Relaxed structures from a DFT study of Co substituting for Si at the asymmetric 61.9° grain boundary (1 -5 5)/(-7 -1 1) (Σ17) in fluorite CoSi2

They can include metastable forms and reference structures, such as a clean host or a free molecule. Learned potentials proposed many of the starting structures, and made any amorphous part.

A form of the boundary (Co94Si140), relaxed in r2SCAN:
234
Lattice="7.5173 0 -0.0011 1.8793 13.4211 0.002 -3.7528 9.1196 27.7918" pbc="T T T"
Si 3.756 1.322 0.209
Si 7.52 1.319 0.213
Co 5.641 2.64 0.45
Co 1.878 2.65 0.473
Si 3.754 3.958 0.617
Si 7.523 3.964 0.61
Si 3.752 6.504 0.885
Si 7.525 6.505 0.878
Co 1.879 7.853 1.204
Co 5.639 7.868 1.184
Si 3.756 9.26 1.181
Si 7.519 9.261 1.174
Si 7.515 11.839 1.586
Si 3.762 11.853 1.6
Co 1.875 13.155 1.847
Co 5.643 13.161 1.846
Si 1.879 1.039 2.119
Si 5.64 1.038 2.12
Si 5.64 3.595 2.427
Si 1.878 3.644 2.5
Co 3.749 5.035 2.706
Co 7.527 5.036 2.7
Si 5.639 6.312 2.812
Si 1.88 6.254 2.924
Co 3.757 7.631 3.051
Co 7.521 7.629 3.053
Si 1.881 9.049 3.196
Si 5.638 9.012 3.218
Co 3.773 10.203 3.243
Co 7.504 10.198 3.238
Si 1.874 11.578 3.44
Si 5.645 11.582 3.442
Si 1.858 14.128 3.905
Si 5.66 14.131 3.903
Co 1.878 2.05 4.232
Co 5.639 2.116 4.238
Si 0.039 3.387 4.281
Si 3.721 3.387 4.276
Co 5.641 4.732 4.399
Co 5.641 7.439 4.949
Co 1.887 7.587 4.919
Si 0.065 5.997 4.983
Si 3.697 5.997 4.984
Si 7.518 11.342 5.114
Si 3.761 11.362 5.1
Si 3.78 8.888 5.227
Si 7.501 8.877 5.228
Co 1.868 12.547 5.526
Co 5.648 12.556 5.523
Co 1.884 15.301 5.992
Co 5.63 15.314 5.987
Si 3.755 13.838 6.131
Si 1.877 3.335 6.248
Si 7.521 13.945 6.246
Si 5.639 3.216 6.423
Co 1.875 5.532 6.433
Co 5.634 5.464 6.629
Co 1.852 9.775 6.638
Co 5.636 9.673 6.725
Co 3.735 11.651 7.255
Co 7.53 11.775 7.272
Si 0.038 5.913 7.6
Si 3.713 5.911 7.598
Si 5.638 7.565 7.586
Si 1.873 7.666 7.637
Co 1.899 13.471 7.746
Co 5.626 13.504 7.718
Co 0.033 3.74 8.025
Co 3.726 3.738 8.026
Si 0.067 9.503 8.007
Si 3.678 9.474 7.997
Co 3.76 15.271 7.982
Si 5.63 11.381 8.412
Si 1.877 11.327 8.517
Si 3.769 13.184 9.045
Si 7.512 13.317 9.019
Co -0.023 7.522 9.076
Co 3.781 7.518 9.075
Si 1.811 15.138 9.246
Si 5.707 15.14 9.25
Si 5.639 3.535 9.426
Co 5.645 9.243 9.385
Si 1.877 3.574 9.549
Co 3.793 11.023 9.771
Co -0.043 11.073 9.753
Si 0.002 5.287 9.963
Si 3.757 5.284 9.961
Si 5.638 7.088 10.39
Si 1.875 7.208 10.369
Co 3.758 14.9 10.515
Co 7.52 14.923 10.577
Si 0.085 9.035 10.806
Si 3.666 9.01 10.818
Si 1.873 10.871 11.103
Co 5.638 5.008 11.2
Co 1.88 5.076 11.222
Si 5.641 10.946 11.162
Si -0.004 12.746 11.465
Si 3.762 12.731 11.479
Co 5.635 8.783 11.945
Si 1.896 14.601 11.863
Si 5.622 14.603 11.864
Co 1.872 8.768 12.105
Si 3.76 16.416 12.247
Si 7.52 16.413 12.28
Si 0 4.808 12.567
Si 3.758 4.813 12.566
Co 1.871 12.464 12.748
Co 5.644 12.488 12.786
Si 1.879 6.638 12.937
Si 5.637 6.635 12.911
Si -0.036 8.493 13.338
Si 3.783 8.511 13.353
Co 1.877 16.149 13.567
Co 5.645 16.157 13.566
Si 5.638 10.349 13.699
Si 1.886 10.368 13.727
Si 0.002 12.197 14.094
Si 3.753 12.177 14.065
Co -0.005 6.388 14.227
Co 3.762 6.396 14.226
Si 1.857 14.035 14.44
Si 5.676 14.052 14.455
Si 0.003 15.911 14.882
Si 3.76 15.908 14.855
Co -0.004 10.058 15.006
Co 3.769 10.081 15.045
Si 1.882 17.733 15.227
Si 5.64 17.738 15.226
Si -1.881 6.132 15.513
Si 1.88 6.13 15.546
Co 3.767 13.777 15.688
Co 0.004 13.762 15.848
Si 0.018 7.943 15.929
Si 3.743 7.945 15.93
Si 1.878 9.815 16.314
Si 5.643 9.799 16.328
Si -0.001 11.6 16.631
Co 0.002 17.537 16.592
Co 3.759 17.47 16.571
Si 3.767 11.674 16.69
Si 1.973 13.535 16.975
Si 5.554 13.511 16.987
Co -1.881 7.622 17.216
Co 1.882 7.645 17.278
Si 3.764 15.337 17.424
Si 0.002 15.457 17.403
Si 1.882 17.261 17.832
Si 5.638 17.258 17.829
Co 1.847 11.523 18.022
Co 5.682 11.472 18.04
Si 3.762 18.971 18.244
Co -0.005 13.303 18.408
Si 0.001 19.01 18.367
Si -0.068 7.405 18.542
Si 3.829 7.407 18.547
Si 1.87 9.361 18.748
Co 1.859 15.028 18.718
Co 5.662 15.023 18.717
Si -1.872 9.228 18.774
Si 3.762 11.218 19.275
Si 0.01 11.164 19.381
Co 1.88 7.275 19.81
Si 5.572 13.042 19.786
Si 1.962 13.071 19.796
Co 1.914 18.807 19.767
Co 5.607 18.806 19.768
Co 3.74 9.075 20.047
Co 0.014 9.041 20.075
Si 3.767 14.879 20.156
Si 0.002 14.98 20.207
Si 1.926 16.634 20.195
Si 5.602 16.632 20.193
Co -1.891 10.771 20.521
Co 1.905 10.895 20.538
Co 0.004 12.873 21.067
Co 3.787 12.77 21.155
Co 0.006 17.082 21.164
Co 3.764 17.013 21.36
Si 0.001 19.329 21.37
Si -1.882 8.6 21.547
Si 3.762 19.211 21.545
Si 1.885 8.707 21.662
Co 0.009 7.231 21.806
Co 3.756 7.245 21.8
Co -0.009 9.99 22.27
Co 3.772 9.999 22.267
Si -1.861 13.669 22.565
Si 1.859 13.657 22.566
Si -1.879 11.203 22.679
Si 1.879 11.183 22.693
Co -0.001 15.106 22.844
Si 1.943 16.549 22.809
Si 5.575 16.549 22.81
Co 3.753 14.958 22.874
Co -0.001 17.813 23.394
Si 1.919 19.159 23.517
Si 5.6 19.158 23.512
Co 0.001 20.43 23.555
Co 3.761 20.495 23.561
Si -0.02 8.415 23.889
Si 3.782 8.417 23.888
Si -0.005 10.964 24.351
Si 3.765 10.967 24.353
Co 1.867 12.342 24.55
Co -1.865 12.348 24.555
Si 0.001 13.533 24.575
Si 3.759 13.496 24.597
Co -1.881 14.917 24.739
Co 1.883 14.915 24.742
Si 3.759 16.291 24.869
Si 0.001 16.233 24.981
Co -1.888 17.509 25.093
Co 1.89 17.51 25.087
Si 3.761 18.901 25.292
Si 0 18.95 25.366
Si -0.001 21.508 25.672
Si 3.761 21.507 25.674
Co -0.004 9.384 25.947
Co 3.765 9.39 25.945
Si -1.876 10.706 26.207
Si 1.878 10.693 26.193
Si -1.88 13.284 26.619
Si 1.884 13.285 26.612
Co 0 14.678 26.609
Co 3.761 14.693 26.588
Si -1.886 16.04 26.914
Si 1.888 16.041 26.907
Si -1.883 18.582 27.183
Si 1.885 18.588 27.176
Co -0.001 19.906 27.343
Co 3.762 19.895 27.319
Si -1.88 21.227 27.58
Si 1.883 21.224 27.583

A form of the boundary (Co94Si140), relaxed in r2SCAN:
234
Lattice="7.5173 0 0.003 1.8793 13.4211 0.0107 -3.7511 8.7389 27.7137" pbc="T T T"
Si 3.758 1.313 0.215
Si 7.518 1.32 0.216
Co 5.636 2.637 0.461
Co 1.885 2.659 0.49
Si 3.766 3.974 0.632
Si 7.514 3.974 0.643
Si 3.757 6.499 0.884
Si 7.5 6.553 0.977
Co 1.912 7.847 1.12
Si 3.753 9.246 1.149
Co 5.592 7.873 1.159
Si 7.523 9.191 1.191
Si 7.522 11.829 1.489
Si 3.759 11.83 1.597
Co 1.867 13.168 1.891
Co 5.656 13.161 1.897
Si 1.885 1.07 2.143
Si 5.64 1.116 2.074
Si 1.89 3.623 2.488
Si 5.63 3.646 2.522
Co 3.762 5.035 2.738
Co 7.519 4.974 2.755
Si 1.802 6.347 2.836
Si 5.714 6.322 2.866
Co 3.74 7.621 3.009
Si 1.786 8.957 3.126
Si 5.751 9.013 3.105
Co 3.752 10.128 3.229
Co 7.55 10.338 3.177
Si 1.998 11.51 3.431
Si 5.539 11.497 3.433
Co 7.519 12.84 3.674
Si 1.987 14.175 3.952
Si 5.533 14.162 3.963
Co 5.632 1.954 4.268
Co 1.888 2.154 4.318
Si -0.068 3.38 4.346
Si 3.831 3.411 4.351
Co 1.875 4.74 4.535
Si 3.845 6.056 4.828
Si 7.42 6.149 4.78
Co 5.599 7.621 4.854
Co 1.923 7.445 4.979
Si 7.548 8.742 4.974
Si 3.736 8.883 5.225
Si 7.529 11.095 5.237
Si 3.752 11.264 5.281
Co 1.86 12.504 5.452
Co 5.663 12.479 5.46
Si 3.766 13.715 6.081
Co 1.873 15.272 6.068
Co 5.65 15.28 6.069
Co 5.633 5.557 6.203
Si 7.515 13.763 6.17
Si 5.646 3.33 6.302
Si 1.879 3.498 6.505
Co 1.848 9.711 6.607
Co 5.694 9.718 6.619
Si 0.079 5.593 7.202
Si 3.698 5.619 7.245
Co 7.525 11.599 7.313
Si 1.897 7.592 7.413
Si 5.637 7.582 7.417
Co 1.874 13.375 7.721
Co 5.654 13.376 7.723
Co 3.764 15.101 7.929
Si 0.003 9.316 8.03
Si 3.769 9.378 7.987
Co 7.524 15.239 7.969
Co 0.065 3.556 8.198
Co 3.708 3.558 8.195
Si 1.97 11.19 8.409
Si 5.561 11.193 8.414
Co 1.884 5.401 8.602
Co 5.65 5.412 8.687
Co 0.033 7.185 8.816
Co 3.747 7.208 8.829
Si 3.764 12.95 8.942
Si 7.522 13.064 9.044
Si 1.879 14.899 9.324
Si 5.65 14.901 9.325
Si 1.888 3.297 9.642
Si 5.643 3.328 9.649
Co 0.006 10.898 9.716
Co 3.765 10.863 9.75
Si 0.011 5.11 9.986
Si 3.763 5.12 9.985
Si 1.886 7.076 10.293
Si 5.65 7.089 10.278
Co 3.765 14.643 10.517
Si 0.013 8.812 10.618
Si 3.763 8.784 10.632
Co 7.523 14.687 10.571
Si 1.87 10.693 11.061
Si 5.66 10.695 11.059
Co 1.889 4.933 11.194
Co 5.645 4.949 11.208
Si 0.01 12.508 11.465
Si 3.766 12.5 11.45
Co 5.652 8.58 11.946
Si 1.895 14.378 11.863
Si 5.634 14.378 11.866
Co 1.882 8.583 11.957
Si 3.768 16.233 12.205
Si 7.526 16.261 12.23
Si 0.009 4.651 12.542
Si 3.765 4.651 12.545
Co 1.886 12.278 12.756
Co 5.648 12.276 12.755
Si 1.891 6.486 12.906
Si 5.648 6.489 12.918
Si 0.006 8.329 13.267
Si 3.768 8.327 13.263
Co 1.894 15.976 13.501
Co 5.641 15.976 13.505
Si 1.889 10.16 13.649
Si 5.65 10.157 13.644
Si 0.006 12.023 14.072
Si 3.767 12.021 14.067
Co 0.016 6.205 14.211
Co 3.763 6.205 14.215
Si 5.651 13.852 14.449
Si 1.888 13.854 14.454
Si 0.008 15.691 14.799
Si 3.766 15.695 14.811
Co 0.009 9.905 14.961
Co 3.77 9.902 14.96
Si 1.891 17.529 15.172
Si 5.647 17.53 15.174
Si -1.869 5.919 15.487
Si 1.889 5.948 15.511
Co 0.004 13.6 15.77
Co 3.774 13.598 15.759
Si 0.023 7.802 15.85
Si 3.762 7.802 15.854
Si 1.89 9.681 16.266
Si 5.647 9.673 16.251
Co 0.011 17.232 16.508
Co 3.767 17.247 16.523
Si -0.003 11.486 16.657
Si 3.787 11.487 16.656
Co -1.867 7.494 17.145
Si 1.893 13.396 17.084
Si 5.643 13.369 17.098
Co 1.891 7.537 17.2
Si 0.007 15.091 17.438
Si 3.771 15.105 17.424
Si 1.893 17.061 17.732
Si 5.645 17.07 17.73
Co 1.892 11.318 17.966
Co 5.651 11.282 18.001
Si 0.014 18.853 18.068
Si 3.768 18.883 18.074
Si 0.006 7.28 18.392
Si 3.777 7.281 18.393
Si -1.866 9.117 18.673
Si 1.892 9.231 18.774
Co 1.91 14.972 18.887
Co 5.623 14.996 18.9
Co 0.007 16.768 19.029
Co 3.772 16.779 19.114
Si 0.096 10.988 19.303
Si 3.686 10.991 19.308
Co 1.949 18.622 19.521
Co 5.592 18.624 19.518
Co -1.867 6.942 19.748
Si 1.887 12.803 19.73
Si 5.653 12.865 19.687
Co 1.893 7.08 19.787
Co 0.003 8.804 19.994
Co 3.783 8.806 19.996
Si 0.02 14.599 20.3
Si 3.759 14.589 20.304
Co -1.869 10.582 20.403
Si 1.959 16.561 20.471
Si 5.578 16.588 20.514
Co -0.038 12.462 21.097
Co 3.809 12.47 21.11
Si 3.777 18.683 21.211
Si 0.01 18.851 21.414
Si -1.859 8.418 21.546
Co 0.023 16.624 21.514
Co 0.007 6.901 21.647
Co 3.784 6.909 21.648
Si 1.89 8.465 21.635
Co -0.006 9.702 22.257
Co 3.797 9.677 22.264
Si 1.905 10.917 22.435
Si -1.872 11.086 22.48
Si 1.92 13.298 22.492
Si -1.892 13.438 22.742
Co 3.733 14.735 22.737
Co 0.057 14.559 22.863
Si -1.764 16.031 22.937
Si 1.812 16.124 22.888
Co 3.781 17.441 23.181
Si 1.826 18.769 23.366
Si 5.724 18.801 23.371
Co 3.769 20.026 23.398
Co 0.025 20.227 23.448
Si 0.124 8.019 23.753
Si 3.67 8.006 23.765
Co -1.863 9.34 24.042
Si 0.117 10.684 24.283
Si 3.658 10.671 24.286
Co -1.894 11.842 24.539
Co 1.904 12.052 24.487
Si -0.094 13.167 24.611
Si 3.87 13.223 24.59
Co 1.917 14.56 24.707
Si -0.058 15.858 24.85
Si 3.855 15.834 24.88
Co 1.895 17.145 24.979
Co -1.863 17.207 24.961
Si 0.027 18.535 25.194
Si 3.766 18.558 25.228
Si 0.016 21.064 25.643
Si 3.771 21.111 25.573
Co 0 9.02 25.82
Co 3.789 9.012 25.825
Si 1.897 10.351 26.12
Si -1.866 10.351 26.228
Si -1.867 12.99 26.526
Si 1.903 12.934 26.568
Co 0.064 14.308 26.558
Co 3.744 14.334 26.597
Si -1.843 15.628 26.739
Si 1.9 15.682 26.832
Si -1.858 18.207 27.074
Si 1.89 18.207 27.085
Co 3.772 19.522 27.226
Co 0.021 19.543 27.256
Si -1.861 20.861 27.5
Si 1.898 20.867 27.501

A form of the boundary (Co94Si140), relaxed in r2SCAN:
234
Lattice="7.5173 0 0.0101 1.8793 13.4211 0.0001 -3.726 8.7268 27.6785" pbc="T T T"
Si 3.758 1.313 0.214
Si 7.517 1.323 0.217
Co 5.632 2.642 0.462
Co 1.887 2.662 0.491
Si 3.764 3.977 0.644
Si 7.516 3.973 0.632
Si 3.754 6.498 0.895
Si 7.504 6.554 0.964
Co 1.912 7.843 1.13
Co 5.591 7.871 1.148
Si 3.752 9.245 1.149
Si 7.524 9.191 1.192
Si 7.523 11.825 1.489
Si 3.763 11.826 1.596
Co 1.872 13.166 1.87
Co 5.657 13.162 1.886
Si 1.888 1.07 2.137
Si 5.644 1.115 2.07
Si 1.887 3.631 2.495
Si 5.632 3.641 2.521
Co 7.524 4.976 2.741
Co 3.758 5.034 2.785
Si 1.808 6.337 2.837
Si 5.692 6.318 2.827
Co 3.732 7.615 3.026
Si 1.791 8.954 3.135
Si 5.751 9.011 3.098
Co 3.756 10.122 3.229
Co 7.555 10.332 3.181
Si 2.002 11.505 3.425
Si 5.543 11.492 3.429
Co 7.523 12.842 3.658
Si 1.992 14.17 3.924
Si 5.534 14.166 3.95
Co 5.638 1.964 4.267
Co 1.89 2.178 4.316
Si -0.074 3.376 4.325
Si 3.823 3.386 4.33
Co 1.851 4.78 4.625
Si 7.376 6.215 4.649
Si 3.911 6.038 4.886
Co 5.589 7.62 4.854
Co 1.906 7.414 5.012
Si 7.547 8.757 4.984
Si 3.729 8.872 5.225
Si 7.531 11.105 5.233
Si 3.758 11.255 5.28
Co 1.87 12.498 5.433
Co 5.666 12.485 5.449
Co 1.892 15.22 6.026
Si 3.782 13.697 6.076
Co 5.675 15.292 6.058
Si 7.53 13.744 6.158
Si 5.694 3.34 6.327
Co 5.873 5.571 6.284
Si 1.939 3.404 6.482
Co 1.894 9.709 6.602
Co 5.733 9.717 6.61
Si 0.59 5.55 6.785
Si 3.818 5.579 7.268
Co 7.552 11.582 7.313
Si 1.949 7.609 7.447
Si 5.663 7.595 7.421
Co 1.894 13.356 7.702
Co 5.676 13.363 7.713
Co 3.785 15.076 7.923
Si 0.034 9.285 8.013
Si 3.813 9.377 7.984
Co 7.543 15.22 7.95
Co 0.058 3.625 8.097
Co 3.732 3.526 8.192
Si 1.997 11.177 8.406
Si 5.59 11.181 8.415
Co 1.939 5.39 8.608
Co 5.636 5.387 8.715
Co 0.046 7.106 8.724
Co 3.777 7.207 8.817
Si 3.782 12.932 8.93
Si 7.552 13.043 9.031
Si 1.9 14.929 9.267
Si 5.675 14.883 9.317
Si 1.893 3.292 9.608
Si 5.661 3.314 9.637
Co 0.032 10.867 9.702
Co 3.795 10.85 9.755
Si 0.034 5.098 9.944
Si 3.79 5.101 9.99
Si 1.908 7.052 10.255
Si 5.68 7.063 10.26
Co 3.776 14.641 10.492
Co 7.558 14.674 10.548
Si 0.037 8.771 10.571
Si 3.794 8.765 10.622
Si 1.896 10.677 11.05
Si 5.689 10.676 11.056
Co 1.906 4.913 11.182
Co 5.68 4.923 11.215
Si 0.038 12.49 11.439
Si 3.789 12.493 11.435
Si 1.92 14.36 11.836
Si 5.658 14.361 11.84
Co 1.9 8.554 11.917
Co 5.688 8.553 11.926
Si 3.789 16.218 12.184
Si 7.552 16.24 12.214
Si 0.037 4.631 12.526
Si 3.787 4.631 12.534
Co 1.912 12.262 12.737
Co 5.673 12.261 12.735
Si 1.915 6.464 12.885
Si 5.678 6.469 12.91
Si 0.035 8.308 13.247
Si 3.793 8.307 13.24
Co 1.92 15.954 13.477
Co 5.662 15.955 13.479
Si 1.913 10.134 13.621
Si 5.678 10.137 13.626
Si 0.03 12.006 14.049
Si 3.795 12.009 14.054
Co 0.046 6.188 14.196
Co 3.787 6.189 14.198
Si 1.915 13.835 14.435
Si 5.673 13.835 14.428
Si 0.03 15.674 14.765
Si 3.793 15.679 14.79
Co 0.034 9.882 14.941
Co 3.795 9.881 14.938
Si 1.92 17.512 15.141
Si 5.671 17.512 15.149
Si -1.845 5.903 15.461
Si 1.919 5.925 15.491
Co 0.02 13.59 15.75
Si 0.05 7.782 15.835
Si 3.788 7.783 15.839
Co 3.807 13.589 15.758
Si 1.918 9.65 16.24
Si 5.669 9.653 16.236
Co 0.028 17.22 16.46
Co 3.802 17.229 16.493
Si 0.019 11.467 16.619
Si 3.811 11.465 16.625
Co -1.851 7.469 17.127
Si 1.914 13.378 17.053
Si 5.67 13.372 17.104
Co 1.932 7.502 17.183
Si 0.028 15.08 17.415
Si 3.8 15.091 17.42
Si 1.918 17.042 17.685
Si 5.673 17.044 17.731
Co 1.912 11.293 17.921
Co 5.675 11.276 17.973
Si 0.047 18.828 18.038
Si 3.814 18.851 18.067
Si 3.808 7.213 18.408
Si 0.033 7.26 18.358
Si -1.844 9.099 18.644
Si 1.925 9.211 18.745
Co 1.931 14.936 18.858
Co 5.662 15.037 18.951
Co 0.071 16.756 18.96
Co 3.769 16.753 19.067
Si 0.118 10.961 19.26
Si 3.71 10.966 19.269
Co 1.976 18.617 19.483
Co 5.65 18.518 19.578
Co -1.835 6.923 19.725
Si 1.895 12.766 19.691
Si 5.673 12.857 19.662
Co 1.922 7.066 19.753
Co 0.031 8.78 19.962
Co 3.813 8.787 19.973
Si 3.759 14.533 20.228
Si 0.045 14.548 20.254
Co -1.844 10.561 20.362
Si 1.889 16.564 20.407
Si 5.118 16.593 20.89
Co -0.025 12.426 21.066
Co 3.813 12.434 21.074
Si 3.768 18.739 21.193
Si 0.013 18.803 21.348
Co -0.165 16.572 21.391
Si -1.822 8.399 21.517
Co 0.032 6.851 21.617
Co 3.816 6.923 21.649
Si 1.926 8.445 21.599
Co 3.837 9.644 22.242
Co 0.042 9.658 22.226
Si 1.95 10.888 22.395
Si -1.823 11.038 22.442
Si 1.979 13.271 22.45
Si -1.84 13.386 22.691
Co 3.802 14.729 22.663
Co 0.119 14.522 22.821
Si 1.797 16.104 22.789
Si -1.669 15.927 23.026
Co 3.857 17.363 23.05
Si 1.884 18.757 23.345
Si 5.781 18.767 23.35
Co 3.818 19.964 23.359
Co 0.069 20.179 23.408
Si 0.174 7.977 23.725
Si 3.715 7.973 23.751
Co -1.815 9.301 24.018
Si 0.165 10.651 24.246
Si 3.706 10.638 24.25
Co 1.952 12.021 24.446
Co -1.847 11.811 24.495
Si 3.917 13.189 24.541
Si -0.043 13.132 24.577
Co 1.976 14.528 24.649
Si 0.016 15.825 24.848
Si 3.899 15.806 24.838
Co 1.949 17.109 24.89
Co -1.816 17.166 24.934
Si 0.075 18.501 25.155
Si 3.82 18.512 25.18
Si 3.82 21.073 25.538
Si 0.064 21.028 25.605
Co 0.051 8.981 25.789
Co 3.835 8.977 25.805
Si 1.945 10.317 26.08
Si -1.815 10.318 26.186
Si 1.955 12.898 26.526
Si -1.816 12.952 26.484
Co 0.117 14.272 26.527
Co 3.795 14.3 26.545
Si -1.796 15.589 26.712
Si 1.953 15.645 26.78
Si -1.808 18.17 27.043
Si 1.944 18.166 27.031
Co 0.075 19.501 27.213
Co 3.82 19.481 27.184
Si -1.81 20.819 27.458
Si 1.95 20.829 27.461

A form of the boundary (Co94Si140), relaxed in r2SCAN:
234
Lattice="7.5173 0 -0.004 1.8793 13.4211 0.0122 -3.5422 7.9829 27.5635" pbc="T T T"
Si 3.757 1.319 0.203
Si 7.533 1.319 0.216
Co 5.647 2.634 0.45
Co 1.888 2.692 0.452
Si 3.772 3.981 0.611
Si 7.525 3.986 0.618
Si 3.769 6.506 0.879
Si 7.52 6.547 0.978
Co 1.913 7.841 1.135
Co 5.612 7.878 1.169
Si 3.746 9.246 1.18
Si 7.517 9.198 1.27
Si 3.729 11.793 1.536
Si 7.514 11.802 1.528
Co 1.866 13.15 1.908
Co 5.633 13.166 1.894
Si 1.885 1.132 2.041
Si 5.633 1.121 2.058
Si 5.645 3.624 2.454
Si 1.914 3.653 2.533
Co 3.796 5.034 2.725
Co 7.534 4.955 2.747
Si 5.744 6.329 2.838
Si 1.829 6.304 2.863
Co 3.786 7.634 3.007
Si 1.763 9.011 3.124
Si 5.738 8.937 3.173
Co 3.741 10.177 3.236
Co 7.459 10.362 3.307
Si 5.509 11.478 3.397
Si 1.872 11.482 3.557
Co 3.714 12.86 3.633
Co 7.491 12.9 3.7
Si 1.864 14.183 3.972
Si 5.644 14.205 3.954
Co 1.899 1.971 4.264
Co 5.646 2.076 4.268
Si 0.083 3.346 4.329
Si 3.678 3.43 4.387
Co 5.672 4.646 4.556
Si 3.74 6.056 4.811
Si 0.137 6.153 4.762
Co 5.649 7.347 4.947
Co 1.983 7.577 4.853
Si 7.558 8.792 5.066
Si 3.892 8.983 5.282
Si 6.714 11.253 5.35
Co 4.455 11.239 5.492
Si 2.167 11.454 5.943
Si 3.846 13.471 5.944
Si 7.607 13.588 5.922
Co 0.05 1.764 6.02
Co 3.793 1.773 6.013
Co 1.965 5.409 6.096
Si 1.928 3.189 6.416
Si 5.697 3.305 6.486
Co 5.857 9.366 6.633
Co 2.051 9.358 6.731
Si 0.018 5.235 7.107
Si 3.899 5.248 7.151
Co 7.73 11.127 7.235
Co 5.762 12.929 7.344
Si 1.996 7.232 7.449
Si 5.724 7.236 7.376
Co 1.91 13.071 7.451
Co 3.827 14.774 7.843
Co 7.585 14.84 7.854
Si 0.137 8.919 8.027
Si 3.922 9.005 8.006
Co 0.057 3.213 8.17
Co 3.863 3.212 8.168
Si 5.679 10.846 8.357
Co 5.73 5.032 8.503
Si 2.084 10.843 8.479
Co 1.97 5.024 8.582
Co 0.073 6.78 8.797
Co 3.882 6.812 8.804
Si 3.864 12.589 8.753
Si 7.593 12.662 8.866
Si 5.721 14.464 9.122
Si 1.96 14.538 9.212
Si 1.979 2.929 9.566
Si 5.71 2.948 9.592
Co 0.109 10.547 9.683
Co 3.896 10.539 9.714
Si 0.091 4.733 9.945
Si 3.854 4.746 9.939
Si 1.978 6.7 10.231
Si 5.743 6.702 10.249
Co 3.859 14.236 10.373
Co 7.591 14.267 10.408
Si 0.097 8.44 10.576
Si 3.872 8.432 10.584
Si 1.982 10.322 11.018
Si 5.765 10.324 11.014
Co 1.974 4.559 11.136
Co 5.733 4.571 11.141
Si 0.099 12.147 11.393
Si 3.867 12.151 11.383
Si 1.976 13.999 11.747
Si 5.721 14.001 11.745
Co 1.98 8.206 11.885
Co 5.747 8.211 11.905
Si 3.859 15.84 12.095
Si 7.613 15.854 12.116
Si 0.101 4.282 12.486
Si 3.849 4.286 12.483
Co 1.98 11.913 12.686
Co 5.741 11.919 12.691
Si 1.984 6.11 12.855
Si 5.74 6.114 12.857
Si 0.11 7.944 13.205
Si 3.856 7.95 13.198
Co 1.981 15.589 13.401
Co 5.732 15.595 13.401
Si 1.982 9.786 13.583
Si 5.738 9.794 13.578
Si 0.102 11.637 13.992
Si 3.857 11.645 13.987
Co 0.108 5.836 14.169
Co 3.858 5.842 14.169
Si 1.983 13.481 14.372
Si 5.73 13.487 14.365
Si 0.099 15.317 14.713
Si 3.856 15.321 14.715
Co 0.098 9.512 14.879
Co 3.86 9.518 14.884
Si 1.99 17.145 15.087
Si 5.739 17.15 15.084
Si -1.773 5.577 15.454
Si 1.981 5.592 15.475
Co 0.092 13.22 15.665
Co 3.86 13.225 15.685
Si 0.119 7.43 15.825
Si 3.864 7.432 15.823
Si 1.973 9.28 16.187
Si 5.74 9.284 16.176
Co 0.106 16.86 16.429
Co 3.866 16.872 16.434
Si 0.075 11.107 16.556
Si 3.857 11.109 16.552
Si 1.968 12.999 16.986
Si 5.742 12.991 16.994
Co -1.751 7.164 17.162
Co 1.981 7.195 17.197
Si 0.097 14.729 17.321
Si 3.862 14.731 17.339
Si 1.986 16.685 17.631
Si 5.749 16.698 17.625
Co 1.944 10.892 17.856
Co 5.73 10.885 17.887
Si 0.13 18.483 17.978
Si 3.86 18.502 18.004
Si 3.88 6.893 18.358
Si 0.119 6.967 18.448
Si -1.753 8.77 18.704
Si 1.976 8.842 18.817
Co 1.957 14.62 18.766
Co 5.766 14.651 18.773
Co 3.87 16.408 18.988
Si 3.756 10.588 19.091
Co 0.109 16.4 19.067
Si 0.161 10.585 19.213
Co 1.977 18.22 19.402
Co 5.782 18.218 19.4
Si 5.702 12.512 19.542
Si 1.918 12.426 19.564
Co -1.745 6.591 19.716
Co 2.012 6.657 19.727
Co 3.929 8.36 20.118
Si 3.844 14.199 20.121
Co 0.078 8.502 20.226
Si 0.116 14.196 20.194
Co -1.89 10.304 20.335
Si 1.941 16.183 20.419
Si 5.821 16.196 20.463
Co 3.789 12.074 20.839
Co -0.017 12.065 20.937
Si 0.142 18.126 21.084
Si 3.911 18.242 21.154
Co 3.911 6.247 21.538
Co 3.875 16.022 21.474
Si -1.767 7.844 21.648
Si 1.993 7.96 21.626
Si 3.672 9.977 21.627
Co 2.047 19.658 21.557
Co 1.385 10.192 22.078
Si -0.874 10.178 22.219
Si 1.947 12.448 22.288
Si -1.718 12.639 22.504
Co 0.19 14.084 22.623
Co 3.857 13.854 22.717
Si 5.703 15.278 22.808
Si 2.099 15.375 22.759
Co 0.168 16.785 23.014
Si 2.161 18.001 23.183
Si 5.757 18.085 23.241
Co 0.194 19.355 23.302
Co 3.941 19.46 23.306
Si 0.196 7.226 23.616
Si 3.975 7.249 23.598
Co -1.651 8.531 23.87
Co 2.126 8.571 23.937
Si 3.967 9.949 24.013
Si 0.331 9.953 24.173
Co -1.619 11.069 24.263
Co 2.099 11.255 24.334
Si 4.077 12.42 24.446
Si 0.102 12.494 24.397
Co 2.053 13.798 24.563
Si 0.096 15.102 24.732
Si 4.011 15.127 24.707
Co 2.044 16.397 24.845
Co -1.694 16.476 24.823
Si 3.926 17.778 25.037
Si 0.194 17.807 25.116
Si 0.207 20.31 25.512
Si 3.955 20.299 25.529
Co 0.207 8.265 25.676
Co 3.974 8.281 25.662
Si -1.675 9.629 26.042
Si 2.11 9.638 26.034
Si -1.677 12.233 26.299
Si 2.093 12.185 26.39
Co 0.227 13.553 26.401
Co 3.927 13.59 26.435
Si -1.68 14.884 26.592
Si 2.071 14.925 26.691
Si -1.685 17.445 26.952
Si 2.067 17.45 26.959
Co 3.951 18.739 27.118
Co 0.193 18.797 27.12
Si -1.694 20.112 27.354
Si 2.083 20.112 27.367
